Relaxed surfaces of MgSiN2 (Pna21)

Miller indices refer to the conventional cell with roughly a = 5.3 Å, b = 6.5 Å, c = 5.0 Å. A slab's termination, or an adsorbate's site, needn't be the most stable one. Unless it was free, the lattice is the bulk crystal's, which may come from another functional.

A (010) slab (12 Mg, 24 N and 12 Si atoms), relaxed in r2SCAN+rVV10 with the first 24 atoms held:
48
Lattice="4.9768 0 0 0 5.2634 0 0 0 32.4435" pbc="T T F"
N 1.793 0.255 12.002
Si 0.064 0.37 12.195
Mg 2.491 2.188 12.178
N 4.595 2.058 12.389
N 4.595 4.69 13.607
Si 0.064 3.002 13.801
Mg 2.491 4.82 13.818
N 1.793 2.887 13.994
N 4.282 2.376 15.226
Mg 0.003 0.444 15.402
Si 2.553 2.262 15.419
N 2.106 0.574 15.613
N 2.106 3.205 16.831
Mg 0.003 3.075 17.042
Si 2.553 4.893 17.025
N 4.282 5.008 17.218
N 1.793 0.255 18.449
Si 0.064 0.37 18.642
Mg 2.491 2.188 18.625
N 4.595 2.058 18.836
N 4.595 4.69 20.055
Si 0.064 3.002 20.248
Mg 2.491 4.82 20.266
N 1.793 2.887 20.442
N 4.571 4.741 7.177
Mg 2.546 4.812 7.329
N 1.771 2.915 7.573
Si 0.147 3.284 7.668
N 4.263 2.362 8.796
Mg 0.013 0.487 8.908
Si 2.531 2.259 8.969
N 2.107 0.574 9.153
N 2.106 3.207 10.393
Mg 4.973 3.086 10.63
Si 2.555 4.9 10.569
N 4.285 5.02 10.762
N 4.285 2.389 21.681
Mg 4.973 0.454 21.813
Si 2.555 2.268 21.874
N 2.106 0.575 22.05
N 2.107 3.206 23.291
Mg 0.013 3.119 23.535
Si 2.531 4.891 23.474
N 4.263 4.993 23.648
Si 0.147 0.652 24.775
N 1.771 0.283 24.87
Mg 2.546 2.18 25.114
N 4.571 2.109 25.267
